Relaxed surfaces of K3SiTe3 (C2/m)

Miller indices refer to the conventional cell with roughly a = 9.7 Å, b = 13.7 Å, c = 8.9 Å, beta = 117.2°. A slab's termination, or an adsorbate's site, needn't be the most stable one. Unless it was free, the lattice is the bulk crystal's, which may come from another functional.

A (010) slab (12 K, 4 Si and 12 Te atoms), relaxed in r2SCAN:
28
Lattice="8.9124 0 0 4.4405 8.6222 0 0 0 29.3153" pbc="T T F"
K 3.676 6.916 7.935
Te 6.724 7.8 9.134
Te 6.514 0.861 9.224
K 6.833 4.273 9.326
Te 3.903 5.479 11.098
Si 5.198 7.68 11.144
Si 8.114 0.917 11.185
K 3.695 1.755 11.21
Te 9.395 3.099 11.303
K 9.524 6.837 11.307
Te 6.711 0.764 13.29
Te 6.581 7.704 13.255
K 6.645 4.231 13.489
K 12.18 6.354 14.61
K 9.96 2.043 14.705
K 8.865 8.542 15.827
Te 8.931 5.075 16.025
Te 4.361 3.393 16.061
K 7.303 2.526 18.008
Te 11.615 7.41 18.012
Si 10.334 5.228 18.13
K 5.915 6.066 18.105
Te 1.683 1.168 18.217
Si 2.977 3.369 18.172
K 9.053 8.584 19.989
Te 8.734 5.172 20.091
Te 4.503 3.489 20.182
K 1.456 2.605 21.38

A (010) slab (12 K, 4 Si and 12 Te atoms), relaxed in r2SCAN with the first 8 atoms held:
28
Lattice="8.9124 0 0 4.4405 8.6222 0 0 0 28.069" pbc="T T F"
Te 6.697 0.838 13.278
Te 6.655 7.784 13.278
K 6.676 4.311 13.411
K 1.11 2.156 14.658
K 3.33 6.467 14.658
K 4.456 0 15.904
Te 4.435 3.473 16.038
Te 8.918 5.149 16.038
K 9.789 1.955 7.971
K 3.563 6.667 7.971
Te 6.618 0.86 9.124
Te 6.735 7.763 9.124
K 6.676 4.311 9.43
Si 8.114 0.91 11.208
Te 9.44 3.103 11.151
Te 3.913 5.519 11.151
Si 5.239 7.712 11.208
K 3.795 1.811 11.49
K 9.558 6.811 11.49
Te 1.745 1.162 17.985
Te 11.608 7.46 17.985
Si 2.975 3.37 18.133
Si 10.378 5.252 18.133
K 7.418 2.48 18.312
K 5.934 6.142 18.312
Te 4.463 3.506 20.113
Te 8.889 5.116 20.113
K 4.456 0 20.278

A (110) slab (24 K, 8 Si and 24 Te atoms), relaxed in r2SCAN:
56
Lattice="8.9124 0 0 4.4405 16.2342 0 0 0 30.1712" pbc="T T F"
K 4.75 14.532 7.993
Te 0.47 1.634 8.768
Te 2.847 9.956 8.881
K 6.943 4.331 8.975
K 9.149 12.188 9.142
Te 8.914 6.983 9.574
Te 10.916 15.033 9.798
K 5.977 8.941 10.04
K 3.726 0.984 10.054
Si 10.447 8.672 10.61
Si 8.098 0.558 10.657
Te 6.543 14.043 10.918
Te 4.426 5.897 10.974
K 1.22 4.171 11.304
K 12.161 12.159 11.624
Te 6.704 2.323 11.776
Te 8.953 10.288 11.898
Si 3.008 7.606 12.178
Si 5.152 15.757 12.186
K 7.357 7.084 12.909
K 9.521 15.36 13.076
Te 2.186 1.293 13.211
Te 4.47 9.354 13.292
K 4.439 4.042 13.908
K 6.7 12.06 13.857
Te 10.638 6.428 14.036
Te 12.854 14.614 14.092
K 7.839 1.888 15.034
K 9.986 9.767 15.137
Te 7.187 5.227 16.136
Te 9.412 13.276 16.079
K 4.473 7.613 16.263
K 6.653 15.83 16.314
Te 4.442 2.301 16.879
Te 6.726 10.362 16.96
K 3.832 12.529 17.095
K 1.555 4.571 17.262
Si 5.905 4.049 17.993
Si 8.2 12.132 17.985
Te 8.872 1.366 18.274
Te 11.121 9.332 18.395
K 10.104 15.73 18.547
K 7.693 7.484 18.867
Te 4.487 5.758 19.198
Te 6.81 13.846 19.254
Si 9.727 11.097 19.515
Si 7.378 2.983 19.561
K 2.935 2.714 20.132
K 5.186 10.671 20.117
Te 11.349 12.857 20.373
Te 8.911 4.671 20.597
K 13.116 15.701 21.029
K 10.882 7.324 21.196
Te 6.066 1.699 21.29
Te 8.442 10.021 21.403
K 8.603 13.357 22.178

A (001) slab (12 K, 4 Si and 12 Te atoms), relaxed in r2SCAN:
28
Lattice="8.4153 0 0 -2.8267 7.9263 0 0 0 31.4068" pbc="T T F"
K 2.29 6.943 8.126
Te 7.001 1.483 9.312
K 1.962 2.538 9.386
Te -0.918 6.934 9.366
Si 5.35 7.561 10.566
Te 3.854 5.517 10.796
K 6.974 4.023 11.61
K 1.326 7.841 11.883
Si 0.266 0.388 12.804
Te 1.733 2.465 12.769
Te 6.581 0.98 14.066
Te -1.326 6.516 14.078
K 3.702 5.176 14.327
K 3.422 1.009 15.738
K -0.185 3.583 15.669
K 5.124 7.341 17.08
Te 5.072 3.611 17.341
Te 1.737 6.002 17.329
Te 1.504 2.126 18.638
Si 2.971 4.203 18.603
K -0.915 4.677 19.523
K 4.678 0.569 19.796
Te 4.972 7.001 20.611
Si 3.476 4.956 20.841
K 1.275 2.054 22.021
Te 1.328 5.583 22.041
Te 4.651 3.108 22.095
K -1.879 5.574 23.28

A (11-1) slab (24 K, 8 Si and 24 Te atoms), relaxed in r2SCAN:
56
Lattice="9.7129 0 0 4.1034 15.8683 0 0 0 29.2762" pbc="T T F"
K 12.856 14.331 8.128
K 10.69 9.407 8.189
Te 8.602 6.821 8.635
Te 6.191 15.44 8.76
K 4.078 2.541 8.859
Te 4.21 8.864 9.453
Te 7.116 0.989 9.668
K 1.982 6.131 10.217
K 8.947 14.048 10.313
Te 8.705 10.506 10.699
Si 8.05 8.031 10.755
K 8.29 4.085 10.926
Si 1.273 0.323 11.034
K 5.564 11.769 11.082
Si 5.682 7.792 11.212
Te 1.757 2.772 11.37
Te 12.191 13.325 11.413
Si 12.726 15.808 11.435
Te 5.091 5.341 11.494
K 11.752 9.836 12.268
K 4.913 1.953 12.611
Te 9.353 7.04 12.719
Te 6.629 14.908 12.841
Te 5.153 8.901 13.433
Te 8.015 0.896 13.676
K 2.935 6.024 14.437
K 8.293 10 14.406
K 9.857 14.075 14.488
K 6.778 5.9 14.839
K 3.959 13.717 14.789
K 1.42 1.923 14.87
Te 11.411 11.027 15.6
Te 4.56 3.022 15.843
Te 7.187 12.884 16.435
Te 10.073 4.884 16.558
K 4.799 9.97 16.665
K 7.673 2.088 17.008
Te 4.622 6.583 17.782
Si 10.803 11.984 17.841
Te 7.956 9.152 17.906
Te 11.338 14.467 17.863
Si 4.03 4.132 18.064
K 4.149 0.155 18.194
Si 8.44 11.601 18.242
K 11.136 7.839 18.35
Si 1.663 3.893 18.521
Te 1.008 1.418 18.577
K 4.869 13.744 18.963
K 7.731 5.793 19.06
Te 12.31 10.935 19.608
Te 5.503 3.06 19.823
K 5.635 9.382 20.417
Te 7.625 12.352 20.516
Te 10.824 5.103 20.642
K 8.735 2.516 21.087
K 10.673 13.461 21.148
